Relaxed point defects in Ba3ZnBe2Si3 (P-62m)

Each is one defect in a periodic cell, named by the atoms that it adds and removes. Nearby atoms may have rearranged, and its site needn't be the most stable one. Unless it was free, the lattice is the bulk crystal's, which may come from another functional.

One Ba vacancy (Ba17Be12Si18Zn6), relaxed in r2SCAN:
53
Lattice="0 0 -9.8765 0 -12.5729 0 -10.8885 6.2865 0" pbc="T T T"
Si -1.256 -10.379 -9.853
Si -8.522 -2.188 -9.856
Si -1.256 -2.194 -9.853
Si -4.736 0 -9.852
Si -8.522 2.188 -9.856
Be -0.004 -8.384 -9.843
Si -1.111 -6.286 -9.849
Be -0.004 -4.189 -9.843
Zn -7.253 0 -9.839
Ba -2.526 -8.327 -7.407
Ba -9.578 -4.266 -7.407
Ba -2.526 -4.246 -7.407
Ba -6.046 -2.212 -7.407
Ba -9.671 0 -7.407
Ba -2.404 0 -7.407
Ba -6.046 2.212 -7.407
Ba -9.578 4.266 -7.407
Si -1.256 -10.379 -4.961
Be -0.004 -8.384 -4.972
Si -1.111 -6.286 -4.965
Be -0.004 -4.189 -4.972
Si -8.522 -2.188 -4.959
Si -1.256 -2.194 -4.961
Zn -7.253 0 -4.975
Si -4.736 0 -4.962
Si -8.522 2.188 -4.959
Be -3.633 -10.468 -4.925
Be -7.234 -8.351 -4.913
Zn -10.862 -6.286 -4.925
Si -8.344 -6.286 -4.861
Zn -3.713 -6.286 -4.938
Be -7.234 -4.222 -4.913
Be -3.633 -2.105 -4.925
Si -4.885 -8.494 -4.841
Si -4.885 -4.079 -4.841
Ba -2.406 -8.359 -2.469
Ba -6.03 -6.286 -2.469
Ba -9.677 -4.182 -2.469
Ba -2.406 -4.214 -2.469
Ba -6.077 -2.065 -2.469
Ba -9.675 0 -2.469
Ba -2.411 0 -2.469
Ba -6.077 2.065 -2.469
Ba -9.677 4.182 -2.469
Si -4.885 -8.494 -0.097
Si -8.344 -6.286 -0.077
Si -4.885 -4.079 -0.097
Be -3.633 -10.468 -0.014
Be -7.234 -8.351 -0.025
Zn -10.862 -6.286 -0.014
Zn -3.713 -6.286 0
Be -7.234 -4.222 -0.025
Be -3.633 -2.105 -0.014

One Be vacancy (Ba18Be11Si18Zn6), relaxed in r2SCAN:
53
Lattice="0 0 -9.8765 0 -12.5729 0 -10.8885 6.2865 0" pbc="T T T"
Ba -2.384 -8.393 -7.443
Ba -6.021 -6.267 -7.378
Ba -9.662 -4.169 -7.423
Ba -6.015 -2.081 -7.353
Ba -9.684 -0.028 -7.408
Ba -2.399 0.02 -7.389
Ba -2.435 -4.181 -7.347
Ba -6.118 2.091 -7.296
Ba -9.673 4.164 -7.302
Be -3.621 -10.465 -4.938
Si -1.258 -10.377 -4.938
Si -4.878 -8.47 -4.938
Be -7.247 -8.359 -4.938
Zn -10.875 -6.259 -4.938
Si -8.351 -6.28 -4.938
Zn -3.613 -6.307 -4.938
Si -1.11 -6.303 -4.938
Be -7.25 -4.193 -4.938
Be -0.015 -4.214 -4.938
Si -4.885 -4.104 -4.938
Si -8.514 -2.213 -4.938
Si -1.271 -2.165 -4.938
Be -10.885 -2.101 -4.938
Be -3.617 -2.079 -4.938
Zn -7.275 -0.038 -4.938
Si -4.709 0.007 -4.938
Si -8.543 2.16 -4.938
Ba -6.118 2.091 -2.581
Ba -9.673 4.164 -2.575
Ba -6.021 -6.267 -2.499
Ba -9.662 -4.169 -2.453
Ba -2.435 -4.181 -2.53
Ba -6.015 -2.081 -2.524
Ba -9.684 -0.028 -2.469
Ba -2.399 0.02 -2.488
Ba -2.384 -8.393 -2.434
Si -4.934 -8.433 0
Si -8.295 -6.25 0
Zn -3.616 -6.256 0
Si -1.108 -6.179 0
Be -7.229 -4.16 0
Si -4.878 -4.074 0
Si -1.318 -2.214 0
Si -10.841 -2.061 0
Si -8.396 -2.138 0
Be -3.632 -2.104 0
Si -4.737 -0.042 0
Zn -7.259 0.075 0
Be -10.855 2.13 0
Be -4.225 2.073 0
Si -8.528 2.219 0
Be -7.303 4.177 0
Zn -10.654 5.91 0

One Zn vacancy (Ba18Be12Si18Zn5), relaxed in r2SCAN:
53
Lattice="0 0 -9.8765 0 -12.5729 0 -10.8885 6.2865 0" pbc="T T T"
Ba -9.716 -4.256 -7.501
Ba -2.344 0 -7.501
Ba -9.716 4.256 -7.501
Ba -6.054 -2.087 -7.392
Ba -9.668 0 -7.392
Ba -6.054 2.087 -7.392
Ba -2.436 -8.354 -7.345
Ba -6.017 -6.286 -7.345
Ba -2.436 -4.219 -7.345
Si -1.253 -10.402 -4.938
Si -4.903 -8.492 -4.938
Si -8.382 -6.286 -4.938
Zn -3.629 -6.286 -4.938
Si -1.083 -6.286 -4.938
Be -7.287 -4.193 -4.938
Si -4.903 -4.081 -4.938
Si -8.538 -2.216 -4.938
Si -1.253 -2.171 -4.938
Be -10.876 -2.121 -4.938
Be -3.614 -2.072 -4.938
Zn -7.259 0 -4.938
Si -4.7 0 -4.938
Zn 0 0 -4.938
Be -10.876 2.121 -4.938
Be -3.614 2.072 -4.938
Si -8.538 2.216 -4.938
Be -7.287 4.193 -4.938
Ba -2.436 -8.354 -2.532
Ba -6.017 -6.286 -2.532
Ba -2.436 -4.219 -2.532
Ba -6.054 -2.087 -2.485
Ba -9.668 0 -2.485
Ba -6.054 2.087 -2.485
Ba -9.716 -4.256 -2.375
Ba -2.344 0 -2.375
Ba -9.716 4.256 -2.375
Be -3.647 -10.463 0
Si -1.375 -10.192 0
Si -4.88 -8.452 0
Be -7.238 -8.389 0
Be -0.004 -8.36 0
Si -8.139 -6.286 0
Zn -3.629 -6.286 0
Si -1.129 -6.286 0
Be -7.238 -4.184 0
Be -0.004 -4.213 0
Si -4.88 -4.121 0
Si -1.375 -2.381 0
Si -8.52 -2.184 0
Be -3.647 -2.11 0
Zn -7.259 0 0
Si -4.737 0 0
Si -8.52 2.184 0

One Si vacancy (Ba18Be12Si17Zn6), relaxed in r2SCAN:
53
Lattice="0 0 -9.8765 0 -12.5729 0 -10.8885 6.2865 0" pbc="T T T"
Ba -2.434 -8.356 -7.373
Ba -6.11 -6.286 -7.446
Ba -9.687 -4.183 -7.41
Ba -2.434 -4.217 -7.373
Ba -9.688 0 -7.378
Ba -9.687 4.183 -7.41
Ba -6.021 -2.048 -7.321
Ba -2.406 0 -7.348
Ba -6.021 2.048 -7.321
Be -3.612 -10.461 -4.938
Si -1.254 -10.374 -4.938
Si -4.911 -8.454 -4.938
Be -0.004 -8.381 -4.938
Zn -10.88 -6.286 -4.938
Si -8.369 -6.286 -4.938
Zn -3.669 -6.286 -4.938
Si -1.114 -6.286 -4.938
Be -7.268 -4.195 -4.938
Be -0.004 -4.192 -4.938
Si -4.911 -4.119 -4.938
Si -8.537 -2.198 -4.938
Si -1.254 -2.199 -4.938
Be -3.612 -2.112 -4.938
Zn -7.291 0 -4.938
Si -4.714 0 -4.938
Si -8.537 2.198 -4.938
Be -7.268 4.195 -4.938
Ba -6.021 -2.048 -2.556
Ba -6.021 2.048 -2.556
Ba -2.434 -8.356 -2.503
Ba -9.687 -4.183 -2.466
Ba -2.434 -4.217 -2.503
Ba -9.688 0 -2.499
Ba -2.406 0 -2.528
Ba -9.687 4.183 -2.466
Ba -6.11 -6.286 -2.431
Si -1.273 -10.333 0
Si -4.866 -8.495 0
Be -0.023 -8.357 0
Zn -3.631 -6.286 0
Si -1.113 -6.286 0
Be -0.023 -4.216 0
Si -4.866 -4.078 0
Be -7.05 -3.733 0
Si -1.273 -2.24 0
Si -8.547 -2.128 0
Be -3.624 -2.059 0
Zn -7.192 0 0
Si -4.703 0 0
Zn -0.265 0 0
Si -8.547 2.128 0
Be -3.624 2.059 0
Be -7.05 3.733 0
